Relaxed structures from a DFT study of interstitial F at the coincidence interface of NiAl(110) with Ru(0001)

They can include metastable forms and reference structures, such as a clean host or a free molecule. Learned potentials proposed many of the starting structures, and made any amorphous part.

A periodic cell (Al56FNi56Ru60), relaxed in r2SCAN with the first 31 atoms held:
173
Lattice="0 8.0993 0 -11.4542 -4.0497 0 -1.27 0 22.9982" pbc="T T T"
Ru -9.828 -2.694 18.972
Ru -12.131 -1.323 18.952
Ru -7.493 -1.332 18.971
Ru -9.79 0.001 18.965
Ru -5.289 0.001 19.039
Ru -12.131 1.324 18.952
Ru -7.493 1.334 18.971
Ru -2.93 1.272 18.964
Ru -9.828 2.695 18.972
Ru -5.188 2.766 18.962
Ru -12.036 4.05 19.011
Ru -7.566 4.05 18.987
Ru -5.188 5.334 18.962
Ru -2.93 6.829 18.964
Ru -2.924 4.05 19.089
Al -11.429 -2.161 21.174
Al -8.602 -2.043 21.175
Ni -7.287 0.001 21.225
Ni -4.118 0.001 21.246
Ni -1.669 0.001 21.24
Al -5.777 1.871 21.181
Al -8.602 2.044 21.175
Al -11.429 2.162 21.174
Al -2.874 2.252 21.186
Ni -9.928 4.05 21.223
Ni -4.55 4.05 21.21
Ni -1.196 4.05 21.193
Al -2.874 5.849 21.186
Al -5.777 6.229 21.181
Ni -10.062 0.001 21.402
Ni -7.091 4.05 21.38
Ni -8.775 -2.036 0.229
Ni -5.894 -1.994 0.235
Al -4.45 0.01 0.213
Ni -5.892 2.019 0.229
Ni -3.041 2.048 0.196
Ni -0.182 2.047 0.196
Ni -8.773 2.059 0.228
Al -10.23 4.059 0.194
Al -1.611 4.06 0.209
Ni -3.034 6.078 0.207
Ni -0.189 6.077 0.201
Al -10.215 0.017 0.292
Al -7.331 0.012 0.273
Al -1.618 0.016 0.297
Al -7.323 4.063 0.254
Al -4.456 4.067 0.306
Al -10.209 -2.003 2.244
Al -10.217 2.056 2.248
Al -1.618 2.051 2.248
Ni -8.78 4.075 2.232
Al -7.336 -1.999 2.261
Ni -8.773 0.03 2.27
Ni -5.885 0.026 2.255
Ni -3.053 0.026 2.279
Ni -0.187 0.028 2.262
Al -4.469 2.046 2.259
Al -7.334 2.051 2.257
Ni -5.902 4.078 2.275
Ni -3.031 4.072 2.268
Ni -0.203 4.076 2.264
Al -4.464 6.103 2.271
Al -1.62 6.1 2.261
Ni -11.638 -1.99 4.258
Ni -8.78 -1.982 4.271
Ni -5.905 -1.992 4.294
Al -10.216 0.039 4.267
Al -7.336 0.037 4.269
Al -4.474 0.037 4.311
Al -1.626 0.036 4.295
Ni -11.647 2.064 4.284
Ni -8.781 2.061 4.261
Ni -5.903 2.065 4.281
Ni -3.052 2.062 4.279
Al -10.209 4.086 4.258
Al -7.351 4.088 4.27
Al -4.473 4.088 4.29
Al -1.619 4.089 4.283
Ni -3.046 6.112 4.323
Al -10.219 -1.98 6.297
Al -7.36 -1.976 6.297
Ni -8.787 0.045 6.268
Ni -5.943 0.047 6.311
Ni -11.638 0.055 6.285
Al -10.215 2.072 6.297
Al -7.371 2.073 6.279
Al -4.492 2.074 6.324
Al -1.58 2.074 6.269
Ni -11.617 4.089 6.279
Ni -8.811 4.101 6.276
Ni -5.926 4.101 6.291
Ni -3.038 4.121 6.306
Al -4.477 6.122 6.336
Al -1.611 6.127 6.338
Ni -3.046 0.059 6.387
Ni -2.902 2.226 8.184
Al -7.413 4.107 8.248
Ni -8.811 -1.989 8.335
Al -10.212 0.037 8.255
Al -7.395 0.049 8.31
Al -4.566 0.011 8.303
Al -1.558 0.032 8.31
Ni -8.812 2.084 8.334
Ni -6.027 2.083 8.313
Al -10.219 4.096 8.343
Al -4.489 4.096 8.303
Ni -11.645 -1.977 8.377
Ni -11.604 2.054 8.389
Al -1.572 4.121 8.351
Ni -5.951 6.141 8.35
Ni -3.024 6.131 8.433
F -3.758 0.936 9.733
Ni -6.026 4.168 10.116
Ni -8.867 0.036 10.23
Ni -11.716 4.095 10.337
Al -10.15 -2.165 10.402
Al -7.388 -1.936 10.419
Ni -11.287 0.003 10.398
Ni -6.154 0.013 10.384
Al -7.393 2.017 10.403
Al -10.149 2.221 10.413
Al -1.541 2.325 10.432
Ni -8.658 4.081 10.368
Ni -3.274 4.066 10.394
Al -4.576 6.165 10.429
Al -1.493 5.716 10.46
Ni -2.572 -0.404 10.607
Al -4.789 2.212 10.556
Ru -1.398 4.047 12.518
Ru -10.561 -1.277 12.65
Ru -5.941 -1.34 12.618
Ru -8.173 -0.001 12.589
Ru -10.56 1.282 12.648
Ru -5.958 1.327 12.636
Ru -1.369 1.271 12.635
Ru -8.278 2.735 12.642
Ru -5.936 4.041 12.607
Ru -10.483 4.053 12.562
Ru -8.272 5.366 12.639
Ru -3.617 5.41 12.643
Ru -3.701 0.008 12.704
Ru -3.6 2.7 12.655
Ru -1.352 6.81 12.675
Ru -9.796 -2.692 14.739
Ru -12.087 -1.355 14.731
Ru -7.495 -1.354 14.743
Ru -9.761 -0.001 14.733
Ru -12.079 1.337 14.739
Ru -2.91 1.348 14.745
Ru -9.797 2.692 14.743
Ru -5.198 2.707 14.724
Ru -7.488 4.049 14.711
Ru -5.198 5.386 14.72
Ru -2.913 6.754 14.748
Ru -5.232 -0.002 14.765
Ru -7.502 1.351 14.752
Ru -12.056 4.043 14.777
Ru -2.919 4.055 14.776
Ru -3.705 0 16.848
Ru -10.532 4.05 16.845
Ru -1.391 4.046 16.824
Ru -5.962 -1.364 16.865
Ru -10.553 -1.341 16.875
Ru -8.251 -0.004 16.876
Ru -10.553 1.338 16.878
Ru -1.38 1.341 16.891
Ru -5.962 1.359 16.866
Ru -8.263 2.703 16.866
Ru -3.669 2.7 16.882
Ru -5.988 4.047 16.883
Ru -8.261 5.393 16.866
Ru -3.669 5.398 16.884
Ru -1.381 6.752 16.888

A periodic cell (Al56FNi56Ru60), relaxed in r2SCAN with the first 31 atoms held:
173
Lattice="0 8.0993 0 -11.4542 -4.0497 0 -1.27 0 22.9982" pbc="T T T"
Ru -9.828 -2.694 18.972
Ru -12.131 -1.323 18.952
Ru -7.493 -1.332 18.971
Ru -9.79 0.001 18.965
Ru -5.289 0.001 19.039
Ru -12.131 1.324 18.952
Ru -7.493 1.334 18.971
Ru -2.93 1.272 18.964
Ru -9.828 2.695 18.972
Ru -5.188 2.766 18.962
Ru -12.036 4.05 19.011
Ru -7.566 4.05 18.987
Ru -5.188 5.334 18.962
Ru -2.93 6.829 18.964
Ru -2.924 4.05 19.089
Al -11.429 -2.161 21.174
Al -8.602 -2.043 21.175
Ni -7.287 0.001 21.225
Ni -4.118 0.001 21.246
Ni -1.669 0.001 21.24
Al -5.777 1.871 21.181
Al -8.602 2.044 21.175
Al -11.429 2.162 21.174
Al -2.874 2.252 21.186
Ni -9.928 4.05 21.223
Ni -4.55 4.05 21.21
Ni -1.196 4.05 21.193
Al -2.874 5.849 21.186
Al -5.777 6.229 21.181
Ni -10.062 0.001 21.402
Ni -7.091 4.05 21.38
Ni -8.769 -2.042 0.221
Ni -5.888 -2.002 0.226
Al -4.445 0.003 0.206
Ni -5.891 2.011 0.227
Ni -3.031 2.039 0.192
Ni -0.175 2.041 0.188
Ni -8.769 2.053 0.231
Al -10.222 4.052 0.19
Al -1.603 4.054 0.207
Ni -3.027 6.071 0.204
Ni -0.177 6.069 0.205
Al -10.207 0.009 0.292
Al -7.328 0.005 0.268
Al -1.608 0.004 0.292
Al -7.319 4.055 0.251
Al -4.449 4.056 0.302
Al -10.194 -2.02 2.236
Al -7.321 -2.016 2.245
Ni -5.882 0.009 2.244
Al -4.463 2.03 2.243
Al -1.605 2.034 2.234
Ni -8.771 4.058 2.231
Ni -8.76 0.012 2.269
Ni -3.04 0.01 2.261
Ni -0.164 0.01 2.253
Al -10.203 2.037 2.26
Al -7.328 2.034 2.257
Ni -5.894 4.059 2.267
Ni -3.017 4.06 2.265
Ni -0.185 4.054 2.258
Al -4.454 6.087 2.255
Al -1.598 6.082 2.259
Ni -11.622 -2.018 4.228
Ni -8.742 -2.011 4.244
Ni -3.048 2.03 4.248
Al -10.192 0.014 4.271
Al -7.314 0.013 4.275
Al -4.471 0.007 4.275
Al -1.599 0.005 4.271
Ni -11.624 2.035 4.316
Ni -8.757 2.031 4.279
Ni -5.89 2.041 4.274
Al -10.187 4.056 4.268
Al -7.332 4.058 4.263
Al -4.455 4.062 4.274
Al -1.602 4.063 4.274
Ni -5.894 6.079 4.272
Ni -3.031 6.085 4.289
Al -10.139 -2.011 6.223
Al -1.649 2.035 6.22
Al -7.322 -2.006 6.296
Ni -11.631 0.021 6.279
Ni -8.744 0.024 6.284
Ni -5.886 0.014 6.318
Ni -3.053 -0.002 6.278
Al -10.194 2.041 6.326
Al -7.32 2.035 6.297
Al -4.458 2.035 6.304
Ni -8.744 4.048 6.283
Ni -11.613 4.067 6.298
Ni -5.893 4.061 6.268
Ni -3.026 4.069 6.304
Al -4.464 6.089 6.306
Al -1.597 6.087 6.334
Ni -11.632 -1.97 7.971
Al -10.203 0.029 8.272
Al -7.327 0.021 8.319
Al -4.445 0.032 8.344
Al -1.61 0.003 8.266
Ni -5.891 2.031 8.331
Ni -8.741 2.063 8.347
Al -10.166 4.058 8.32
Al -7.323 4.077 8.267
Al -4.462 4.064 8.27
Ni -5.887 6.12 8.335
Ni -8.757 -2.021 8.355
Ni -11.627 2.063 8.436
Ni -3.002 2.069 8.368
Al -1.586 4.08 8.362
Ni -3.05 6.069 8.371
F -11.574 -2.291 9.985
Ni -8.819 0.082 10.203
Ni -5.901 4.097 10.152
Ni -5.922 0.04 10.349
Ni -2.93 0.08 10.259
Ni -8.57 4.088 10.347
Al -7.239 -1.935 10.419
Ni -11.317 0.196 10.446
Al -7.284 2.015 10.417
Al -4.549 1.989 10.412
Al -10.103 2.266 10.43
Ni -3.313 4.096 10.387
Al -1.701 5.836 10.44
Al -4.5 6.213 10.425
Al -9.856 -2.07 10.542
Al -1.823 2.301 10.523
Ni -11.98 3.784 10.515
Ru -1.397 4.047 12.513
Ru -5.945 -1.345 12.629
Ru -8.198 -0.003 12.596
Ru -3.718 -0.006 12.609
Ru -5.949 1.351 12.63
Ru -8.279 2.738 12.628
Ru -3.636 2.712 12.644
Ru -5.958 4.047 12.621
Ru -10.496 4.053 12.551
Ru -8.266 5.377 12.641
Ru -3.636 5.395 12.649
Ru -10.582 -1.255 12.696
Ru -10.558 1.298 12.679
Ru -1.378 1.273 12.694
Ru -1.365 6.783 12.703
Ru -9.799 -2.691 14.748
Ru -12.102 -1.352 14.745
Ru -7.501 -1.349 14.743
Ru -9.763 0.011 14.747
Ru -12.091 1.343 14.746
Ru -2.928 1.342 14.735
Ru -7.502 1.354 14.737
Ru -5.208 2.71 14.73
Ru -7.5 4.05 14.723
Ru -5.21 5.39 14.73
Ru -2.931 6.756 14.734
Ru -5.23 0.004 14.755
Ru -9.799 2.706 14.751
Ru -12.063 4.046 14.797
Ru -2.928 4.051 14.778
Ru -3.71 0.001 16.843
Ru -1.399 4.05 16.826
Ru -5.965 -1.356 16.862
Ru -10.556 -1.338 16.882
Ru -8.251 -0.001 16.878
Ru -10.555 1.341 16.884
Ru -1.389 1.341 16.894
Ru -5.964 1.358 16.863
Ru -8.264 2.702 16.866
Ru -3.672 2.698 16.88
Ru -5.992 4.049 16.885
Ru -10.535 4.053 16.853
Ru -8.263 5.398 16.869
Ru -3.672 5.402 16.881
Ru -1.39 6.755 16.892

A periodic cell (Al56FNi56Ru60), relaxed in r2SCAN with the first 31 atoms held:
173
Lattice="0 8.0993 0 -11.4542 -4.0497 0 -1.27 0 22.9982" pbc="T T T"
Ru -9.828 -2.694 18.972
Ru -12.131 -1.323 18.952
Ru -7.493 -1.332 18.971
Ru -9.79 0.001 18.965
Ru -5.289 0.001 19.039
Ru -12.131 1.324 18.952
Ru -7.493 1.334 18.971
Ru -2.93 1.272 18.964
Ru -9.828 2.695 18.972
Ru -5.188 2.766 18.962
Ru -12.036 4.05 19.011
Ru -7.566 4.05 18.987
Ru -5.188 5.334 18.962
Ru -2.93 6.829 18.964
Ru -2.924 4.05 19.089
Al -11.429 -2.161 21.174
Al -8.602 -2.043 21.175
Ni -7.287 0.001 21.225
Ni -4.118 0.001 21.246
Ni -1.669 0.001 21.24
Al -5.777 1.871 21.181
Al -8.602 2.044 21.175
Al -11.429 2.162 21.174
Al -2.874 2.252 21.186
Ni -9.928 4.05 21.223
Ni -4.55 4.05 21.21
Ni -1.196 4.05 21.193
Al -2.874 5.849 21.186
Al -5.777 6.229 21.181
Ni -10.062 0.001 21.402
Ni -7.091 4.05 21.38
Ni -8.762 -2.026 0.232
Ni -5.884 -1.984 0.236
Al -4.437 0.018 0.21
Ni -5.88 2.027 0.226
Ni -8.758 2.069 0.227
Ni -3.028 2.056 0.198
Ni -0.163 2.057 0.199
Al -10.212 4.068 0.196
Al -1.596 4.067 0.212
Ni -3.017 6.087 0.204
Ni -0.174 6.086 0.198
Al -10.201 0.028 0.295
Al -7.32 0.023 0.271
Al -1.6 0.029 0.297
Al -7.31 4.074 0.257
Al -4.445 4.079 0.309
Ni -5.867 0.05 2.244
Al -10.185 2.076 2.248
Al -1.586 2.073 2.246
Ni -8.75 4.097 2.243
Al -10.182 -1.982 2.257
Al -7.309 -1.979 2.269
Ni -8.745 0.047 2.273
Ni -3.027 0.048 2.27
Ni -0.149 0.048 2.262
Al -7.311 2.072 2.257
Al -4.443 2.07 2.257
Ni -5.881 4.101 2.286
Ni -3.007 4.099 2.274
Ni -0.171 4.098 2.269
Al -4.445 6.125 2.266
Al -1.588 6.121 2.254
Ni -11.608 -1.958 4.279
Ni -8.734 -1.952 4.284
Ni -5.87 -1.962 4.313
Al -10.174 0.067 4.277
Al -7.294 0.065 4.28
Al -4.444 0.066 4.286
Al -1.579 0.067 4.277
Ni -11.597 2.095 4.278
Ni -8.741 2.088 4.267
Ni -5.871 2.093 4.27
Ni -3.002 2.092 4.274
Al -10.161 4.119 4.274
Al -7.307 4.119 4.296
Al -4.442 4.119 4.299
Al -1.582 4.12 4.281
Ni -3.011 6.144 4.29
Ni -11.585 -3.96 6.278
Al -10.178 -1.94 6.294
Al -7.296 -1.939 6.327
Ni -11.61 0.091 6.286
Ni -8.734 0.082 6.283
Ni -5.86 0.058 6.319
Ni -2.995 0.082 6.302
Al -10.156 2.118 6.308
Al -7.324 2.11 6.271
Al -4.399 2.108 6.276
Al -1.575 2.116 6.32
Ni -2.981 4.147 6.304
Ni -8.744 4.152 6.314
Al -4.421 6.164 6.332
Al -1.558 6.161 6.303
Ni -5.861 4.131 6.359
Ni -5.852 2.045 8.103
Al -10.183 0.114 8.245
Ni -8.788 -1.929 8.317
Al -7.318 0.088 8.333
Al -1.532 0.117 8.26
Al -10.165 4.129 8.338
Al -7.299 4.207 8.342
Al -4.398 4.201 8.325
Ni -11.585 -1.92 8.361
Ni -5.831 -1.883 8.383
Al -4.391 0.104 8.364
Ni -11.59 2.114 8.353
Ni -8.687 2.158 8.372
Ni -3.023 2.152 8.406
Al -1.558 4.132 8.355
Ni -2.926 6.188 8.359
F -5.862 2.85 10.118
Ni -8.907 0.046 10.215
Ni -11.662 4.103 10.317
Al -10.144 -2.135 10.392
Al -7.459 -1.842 10.396
Ni -11.36 0.043 10.368
Ni -5.983 -0.018 10.383
Ni -2.568 0.083 10.373
Al -10.137 2.23 10.395
Al -1.532 2.319 10.409
Ni -8.66 4.086 10.361
Ni -3.15 4.11 10.383
Al -1.498 5.903 10.395
Al -4.19 6.498 10.435
Al -4.322 1.783 10.492
Al -7.411 1.901 10.5
Ni -5.673 4.816 10.532
Ru -1.41 4.056 12.546
Ru -5.962 -1.423 12.59
Ru -10.591 -1.278 12.64
Ru -8.199 -0.008 12.594
Ru -3.737 -0.006 12.598
Ru -10.582 1.281 12.63
Ru -1.401 1.274 12.625
Ru -8.291 2.743 12.646
Ru -10.507 4.047 12.562
Ru -8.287 5.35 12.631
Ru -3.686 5.355 12.624
Ru -1.394 6.823 12.638
Ru -5.957 1.319 12.671
Ru -3.652 2.721 12.657
Ru -5.982 4.011 12.763
Ru -9.812 -2.692 14.734
Ru -12.107 -1.353 14.717
Ru -7.506 -1.355 14.729
Ru -9.775 -0.001 14.717
Ru -7.515 1.346 14.744
Ru -2.931 1.335 14.736
Ru -12.102 1.35 14.716
Ru -2.938 6.75 14.719
Ru -5.238 -0.022 14.755
Ru -9.817 2.691 14.752
Ru -5.205 2.678 14.771
Ru -12.073 4.049 14.767
Ru -7.53 4.045 14.758
Ru -2.931 4.052 14.778
Ru -5.216 5.381 14.761
Ru -3.71 -0.006 16.839
Ru -10.543 4.05 16.844
Ru -1.398 4.049 16.818
Ru -5.972 -1.361 16.868
Ru -10.564 -1.34 16.871
Ru -8.262 -0.008 16.876
Ru -10.565 1.334 16.875
Ru -5.971 1.341 16.87
Ru -1.388 1.34 16.88
Ru -8.275 2.693 16.87
Ru -3.668 2.693 16.887
Ru -6 4.039 16.896
Ru -8.275 5.401 16.874
Ru -3.668 5.402 16.884
Ru -1.392 6.753 16.876

A periodic cell (Al56FNi56Ru60), relaxed in r2SCAN with the first 31 atoms held:
173
Lattice="0 8.0993 0 -11.4542 -4.0497 0 -1.27 0 22.9982" pbc="T T T"
Ru -9.828 -2.694 18.972
Ru -12.131 -1.323 18.952
Ru -7.493 -1.332 18.971
Ru -9.79 0.001 18.965
Ru -5.289 0.001 19.039
Ru -12.131 1.324 18.952
Ru -7.493 1.334 18.971
Ru -2.93 1.272 18.964
Ru -9.828 2.695 18.972
Ru -5.188 2.766 18.962
Ru -12.036 4.05 19.011
Ru -7.566 4.05 18.987
Ru -5.188 5.334 18.962
Ru -2.93 6.829 18.964
Ru -2.924 4.05 19.089
Al -11.429 -2.161 21.174
Al -8.602 -2.043 21.175
Ni -7.287 0.001 21.225
Ni -4.118 0.001 21.246
Ni -1.669 0.001 21.24
Al -5.777 1.871 21.181
Al -8.602 2.044 21.175
Al -11.429 2.162 21.174
Al -2.874 2.252 21.186
Ni -9.928 4.05 21.223
Ni -4.55 4.05 21.21
Ni -1.196 4.05 21.193
Al -2.874 5.849 21.186
Al -5.777 6.229 21.181
Ni -10.062 0.001 21.402
Ni -7.091 4.05 21.38
Ni -8.755 -2.042 0.233
Ni -5.878 -1.999 0.236
Al -4.432 0.004 0.21
Ni -5.877 2.01 0.229
Ni -3.021 2.041 0.2
Ni -0.161 2.041 0.2
Ni -8.753 2.053 0.229
Al -10.205 4.054 0.198
Al -1.591 4.054 0.214
Ni -3.017 6.07 0.205
Ni -0.164 6.069 0.199
Al -10.195 0.007 0.296
Al -7.316 0.005 0.271
Al -1.594 0.007 0.297
Al -7.304 4.056 0.259
Al -4.442 4.057 0.311
Ni -5.859 0.013 2.244
Al -1.576 2.037 2.248
Ni -8.736 4.061 2.249
Al -10.169 -2.019 2.259
Al -7.299 -2.015 2.273
Ni -8.732 0.012 2.274
Ni -3.019 0.011 2.268
Ni -0.135 0.01 2.261
Al -10.169 2.04 2.255
Al -7.299 2.038 2.265
Al -4.438 2.034 2.262
Ni -5.873 4.065 2.294
Ni -3.002 4.06 2.277
Ni -0.158 4.062 2.27
Al -4.437 6.088 2.268
Al -1.58 6.083 2.252
Ni -11.589 -2.014 4.28
Ni -8.716 -2.01 4.293
Al -10.157 0.011 4.277
Al -7.28 0.01 4.285
Al -4.429 0.011 4.284
Al -1.564 0.011 4.269
Ni -11.585 2.037 4.275
Ni -8.713 2.034 4.283
Ni -5.86 2.033 4.291
Ni -2.992 2.039 4.276
Al -10.145 4.063 4.275
Al -7.285 4.061 4.312
Al -4.433 4.062 4.309
Al -1.568 4.063 4.277
Ni -5.855 6.084 4.316
Ni -3 6.087 4.29
Al -10.152 -2.014 6.302
Al -7.272 -2.012 6.333
Ni -11.598 0.013 6.28
Ni -8.718 0.011 6.284
Ni -5.839 -0.014 6.311
Ni -2.966 0.01 6.288
Al -10.152 2.042 6.294
Al -7.279 2.04 6.327
Al -4.38 2.037 6.291
Al -1.556 2.044 6.313
Ni -11.574 4.066 6.274
Ni -8.726 4.064 6.317
Ni -2.96 4.071 6.298
Al -4.4 6.088 6.335
Al -1.548 6.089 6.307
Ni -5.837 4.058 6.407
Al -10.175 0.022 8.243
Ni -5.714 1.886 8.221
Ni -8.731 -2.017 8.344
Al -7.31 0.027 8.307
Al -4.33 0.016 8.332
Al -1.51 0.035 8.266
Ni -11.577 2.04 8.347
Ni -8.756 2.059 8.333
Al -10.161 4.073 8.323
Al -7.318 4.116 8.336
Al -4.345 4.101 8.332
Ni -11.586 -1.986 8.352
Ni -2.969 2.073 8.404
Al -1.533 4.077 8.354
Ni -5.792 6.139 8.396
Ni -2.92 6.11 8.388
F -6.422 3.278 9.815
Ni -8.851 0.01 10.187
Ni -6.003 0.034 10.311
Ni -11.592 4.083 10.31
Al -10.129 -2.094 10.383
Al -7.369 -1.918 10.417
Ni -11.338 0.033 10.376
Ni -2.475 0.092 10.415
Al -10.114 2.163 10.389
Al -1.48 2.297 10.42
Ni -8.832 4.109 10.384
Ni -3.092 4.062 10.381
Al -1.47 5.887 10.401
Al -4.298 1.738 10.462
Al -7.41 1.885 10.521
Al -4.149 6.62 10.487
Ni -5.387 4.808 10.598
Ru -1.416 4.064 12.547
Ru -5.967 -1.394 12.576
Ru -10.6 -1.274 12.646
Ru -8.214 -0.003 12.59
Ru -3.723 0.017 12.62
Ru -10.599 1.289 12.644
Ru -1.408 1.282 12.646
Ru -5.962 1.36 12.617
Ru -3.671 2.73 12.639
Ru -8.312 2.752 12.646
Ru -10.517 4.055 12.575
Ru -8.304 5.361 12.634
Ru -3.688 5.36 12.619
Ru -1.408 6.831 12.643
Ru -6.004 4.016 12.743
Ru -9.82 -2.687 14.745
Ru -12.113 -1.345 14.725
Ru -7.51 -1.346 14.722
Ru -9.78 0.006 14.715
Ru -5.248 -0.01 14.741
Ru -12.112 1.355 14.725
Ru -7.516 1.351 14.729
Ru -2.939 1.352 14.743
Ru -2.946 6.756 14.727
Ru -9.826 2.697 14.755
Ru -5.217 2.692 14.752
Ru -12.081 4.054 14.774
Ru -7.541 4.053 14.759
Ru -2.937 4.059 14.769
Ru -5.226 5.389 14.754
Ru -3.717 0.001 16.839
Ru -10.547 4.052 16.847
Ru -1.407 4.052 16.82
Ru -5.975 -1.354 16.863
Ru -10.568 -1.335 16.873
Ru -8.263 -0.003 16.872
Ru -10.569 1.336 16.877
Ru -5.974 1.347 16.861
Ru -1.392 1.345 16.883
Ru -8.277 2.694 16.869
Ru -3.674 2.7 16.887
Ru -6.004 4.044 16.894
Ru -8.276 5.406 16.873
Ru -3.675 5.406 16.882
Ru -1.396 6.756 16.879

A periodic cell (Al56FNi56Ru60), relaxed in r2SCAN with the first 31 atoms held:
173
Lattice="0 8.0993 0 -11.4542 -4.0497 0 -1.27 0 22.9982" pbc="T T T"
Ru -9.828 -2.694 18.972
Ru -12.131 -1.323 18.952
Ru -7.493 -1.332 18.971
Ru -9.79 0.001 18.965
Ru -5.289 0.001 19.039
Ru -12.131 1.324 18.952
Ru -7.493 1.334 18.971
Ru -2.93 1.272 18.964
Ru -9.828 2.695 18.972
Ru -5.188 2.766 18.962
Ru -12.036 4.05 19.011
Ru -7.566 4.05 18.987
Ru -5.188 5.334 18.962
Ru -2.93 6.829 18.964
Ru -2.924 4.05 19.089
Al -11.429 -2.161 21.174
Al -8.602 -2.043 21.175
Ni -7.287 0.001 21.225
Ni -4.118 0.001 21.246
Ni -1.669 0.001 21.24
Al -5.777 1.871 21.181
Al -8.602 2.044 21.175
Al -11.429 2.162 21.174
Al -2.874 2.252 21.186
Ni -9.928 4.05 21.223
Ni -4.55 4.05 21.21
Ni -1.196 4.05 21.193
Al -2.874 5.849 21.186
Al -5.777 6.229 21.181
Ni -10.062 0.001 21.402
Ni -7.091 4.05 21.38
Ni -8.781 -2.032 0.228
Ni -5.901 -1.991 0.227
Al -4.456 0.014 0.21
Ni -5.897 2.023 0.235
Ni -8.776 2.064 0.227
Ni -3.044 2.05 0.207
Ni -0.184 2.051 0.202
Al -10.233 4.063 0.192
Al -1.614 4.061 0.209
Ni -3.037 6.081 0.194
Ni -0.191 6.08 0.193
Al -10.217 0.02 0.292
Al -7.337 0.017 0.273
Al -1.62 0.023 0.295
Al -7.329 4.067 0.253
Al -4.46 4.069 0.305
Al -10.219 2.063 2.242
Ni -8.792 4.083 2.233
Al -1.621 6.108 2.244
Al -10.221 -1.995 2.253
Al -7.351 -1.992 2.253
Ni -8.783 0.036 2.273
Ni -5.899 0.034 2.253
Ni -3.059 0.037 2.27
Ni -0.189 0.037 2.26
Al -7.346 2.058 2.26
Al -4.473 2.056 2.268
Al -1.625 2.061 2.259
Ni -5.914 4.083 2.273
Ni -3.035 4.088 2.266
Ni -0.207 4.084 2.264
Al -4.478 6.112 2.251
Ni -11.655 -1.976 4.285
Ni -8.789 -1.972 4.274
Ni -5.931 -1.981 4.264
Al -10.226 0.047 4.275
Al -7.348 0.05 4.274
Al -4.492 0.05 4.295
Al -1.63 0.05 4.286
Ni -11.643 2.075 4.26
Ni -8.798 2.07 4.269
Ni -5.922 2.079 4.285
Ni -3.056 2.07 4.316
Al -10.222 4.1 4.267
Al -7.368 4.097 4.271
Al -4.484 4.095 4.281
Al -1.628 4.096 4.283
Ni -3.058 6.124 4.258
Ni -11.638 -3.975 6.295
Al -10.224 -1.965 6.304
Al -7.368 -1.96 6.301
Ni -11.656 0.055 6.295
Ni -8.797 0.062 6.275
Ni -5.95 0.077 6.32
Ni -3.064 0.055 6.338
Al -10.236 2.091 6.312
Al -7.386 2.086 6.287
Al -4.495 2.083 6.326
Al -1.626 2.086 6.333
Ni -8.824 4.112 6.286
Ni -5.94 4.106 6.28
Ni -3.055 4.086 6.307
Al -4.53 6.137 6.262
Al -1.593 6.135 6.256
Ni -3.042 6.086 8.062
Al -7.413 4.128 8.243
Ni -8.818 -1.973 8.348
Al -10.226 0.085 8.256
Al -7.393 0.055 8.321
Al -4.518 0.113 8.344
Al -1.621 0.107 8.309
Ni -5.999 2.084 8.303
Al -4.5 4.112 8.302
Ni -11.616 -1.933 8.374
Ni -5.929 -1.927 8.357
Ni -11.696 2.104 8.404
Ni -8.816 2.107 8.353
Ni -3.048 2.12 8.398
Al -10.252 4.106 8.364
Al -1.626 4.118 8.358
Ni -6.041 4.048 10.112
F -3.147 6.736 10.082
Ni -8.879 0.048 10.238
Ni -5.995 0.004 10.339
Al -10.168 -2.193 10.41
Al -7.403 -1.912 10.414
Ni -11.288 0.048 10.386
Al -7.379 1.966 10.415
Al -4.7 2.059 10.401
Al -10.192 2.273 10.413
Al -1.466 2.42 10.443
Ni -3.309 3.988 10.443
Ni -11.879 4.079 10.385
Ni -8.626 4.074 10.372
Ni -2.855 0.649 10.504
Al -1.536 5.805 10.475
Al -4.756 5.992 10.534
Ru -10.482 4.057 12.544
Ru -1.405 4.061 12.505
Ru -10.556 -1.275 12.645
Ru -5.942 -1.328 12.636
Ru -8.173 -0.006 12.595
Ru -10.551 1.278 12.639
Ru -5.947 1.332 12.622
Ru -3.607 2.645 12.633
Ru -8.268 2.734 12.636
Ru -5.924 4.049 12.599
Ru -8.267 5.366 12.637
Ru -3.687 -0.027 12.709
Ru -1.35 1.28 12.655
Ru -3.613 5.37 12.693
Ru -1.335 6.805 12.688
Ru -9.789 -2.693 14.738
Ru -12.079 -1.347 14.732
Ru -9.757 0.001 14.732
Ru -12.076 1.344 14.736
Ru -7.493 1.353 14.74
Ru -9.793 2.694 14.737
Ru -5.191 2.706 14.716
Ru -7.483 4.05 14.707
Ru -5.201 5.388 14.731
Ru -7.496 -1.353 14.752
Ru -5.222 -0.001 14.763
Ru -2.906 1.335 14.753
Ru -2.916 4.028 14.776
Ru -12.053 4.056 14.789
Ru -2.904 6.741 14.752
Ru -10.527 4.048 16.846
Ru -1.389 4.05 16.823
Ru -5.96 -1.361 16.864
Ru -10.551 -1.341 16.874
Ru -8.249 -0.001 16.876
Ru -3.704 -0.006 16.852
Ru -10.549 1.337 16.878
Ru -1.378 1.345 16.89
Ru -5.959 1.36 16.866
Ru -8.259 2.702 16.862
Ru -3.668 2.693 16.886
Ru -5.986 4.045 16.882
Ru -8.259 5.393 16.868
Ru -3.666 5.391 16.883
Ru -1.377 6.754 16.894
